Relaxed crystal structures

Nb5Mo4 (I4/mmm), relaxed in r2SCAN:
{"group": "I4/mmm", "cell": {"a": 9.703, "c": 3.214}, "sites": [["Nb", "2a", 0, 0, 0], ["Nb", "8i", 0.3267, 0, 0], ["Mo", "8h", 0.3316, 0.3316, 0]]}

Ta2Nb3Mo2 (I4/mmm), relaxed in r2SCAN:
{"group": "I4/mmm", "cell": {"a": 3.239, "c": 22.972}, "sites": [["Nb", "2a", 0, 0, 0], ["Nb", "4e", 0, 0, 0.4256], ["Mo", "4e", 0, 0, 0.1433], ["Ta", "4e", 0, 0, 0.2883]]}

TiNb4Mo3 (R-3m), relaxed in r2SCAN:
{"group": "R-3m", "cell": {"a": 4.495, "c": 23.092}, "sites": [["Ti", "3a", 0, 0, 0], ["Nb", "6c", 0, 0, 0.1271], ["Nb", "6c", 0, 0, 0.2551], ["Mo", "6c", 0, 0, 0.3768], ["Mo", "3b", 0, 0, 0.5]]}
